Relaxed surfaces of PoHg2Se (Cmmm)

Miller indices refer to the conventional cell with roughly a = 11.7 Å, b = 10.5 Å, c = 4.6 Å. A slab's termination, or an adsorbate's site, needn't be the most stable one. Unless it was free, the lattice is the bulk crystal's, which may come from another functional.

A (110) slab (8 Hg, 4 Po and 4 Se atoms), relaxed in r2SCAN+rVV10 with the first 8 atoms held:
16
Lattice="4.5635 0 0 0 7.8533 0 0 0 27.1008" pbc="T T F"
Se 2.282 2.945 11.028
Hg 2.282 5.663 10.959
Hg 0 2.021 12.026
Po 0 6.92 12.121
Po 0 2.156 14.979
Hg 0 7.055 15.075
Hg 2.282 3.413 16.142
Se 2.282 6.131 16.073
Po 0 1.761 6.912
Hg 0 6.96 7.891
Se 2.282 5.6 8.243
Hg 2.282 2.599 8.405
Hg 2.282 6.477 18.696
Se 2.282 3.477 18.858
Hg 0 2.116 19.21
Po 0 7.316 20.189

A (110) slab (8 Hg, 4 Po and 4 Se atoms), relaxed in r2SCAN+rVV10 with the first 8 atoms held:
16
Lattice="4.5635 0 0 0 7.8533 0 0 0 27.3125" pbc="T T F"
Po 0 2.156 11.171
Hg 0 7.055 11.266
Hg 2.282 3.413 12.333
Se 2.282 6.131 12.264
Se 2.282 3.556 15.048
Hg 2.282 6.274 14.979
Hg 0 2.633 16.047
Po 0 7.531 16.142
Se 2.282 2.784 7.045
Hg 2.282 5.209 7.896
Hg 0 2.213 8.262
Po 0 6.868 8.327
Po 0 2.82 18.985
Hg 0 7.474 19.05
Hg 2.282 4.479 19.417
Se 2.282 6.903 20.267

A (201) slab (12 Hg, 6 Po and 6 Se atoms), relaxed in r2SCAN+rVV10 with the first 10 atoms held:
24
Lattice="9.0829 0 0 -2.8215 8.6336 0 0 0 25.0345" pbc="T T F"
Hg -1.074 3.344 10.728
Hg 2.75 8.616 10.728
Hg -1.545 7.708 11.308
Po 8.126 0.694 12.034
Se -1.422 5.276 12.517
Se 0.805 8.346 12.517
Po 3.162 4.294 13
Hg 0.928 5.914 13.727
Hg 3.278 1.645 14.306
Hg 5.716 5.006 14.306
Po -0.982 8.132 8.379
Hg 0.153 5.645 8.563
Hg 5.507 7.241 8.664
Se 0.967 3.351 8.977
Se 3.159 6.564 9.026
Po 5.619 2.492 9.161
Hg 3.422 3.976 10.147
Hg 7.865 1.013 14.887
Po 5.668 2.497 15.874
Se 5.306 7.058 16.009
Se 1.238 1.637 16.057
Hg 2.959 6.381 16.37
Hg -0.77 7.977 16.472
Po 0.365 5.49 16.656

A (010) slab (12 Hg, 6 Po and 6 Se atoms), relaxed in r2SCAN+rVV10 with the first 12 atoms held:
24
Lattice="4.5635 0 0 0 11.5305 0 0 0 30.2976" pbc="T T F"
Hg 2.282 1.949 12.483
Po 0 3.661 12.483
Po 0 7.87 12.483
Hg 2.282 9.582 12.483
Se 2.282 0 14.379
Hg 0 5.765 14.559
Hg 0 0 15.739
Se 2.282 5.765 15.919
Po 0 2.105 17.815
Hg 2.282 3.817 17.815
Hg 2.282 7.714 17.815
Po 0 9.426 17.815
Po 0 9.324 6.996
Hg 2.282 7.83 7.91
Se 2.282 5.53 9.007
Hg 0 10.799 9.377
Hg 0 5.803 10.345
Se 2.282 0 10.532
Se 2.282 5.765 19.765
Hg 0 11.493 19.953
Hg 0 6.497 20.921
Se 2.282 0.235 21.29
Hg 2.282 9.466 22.387
Po 0 7.971 23.302
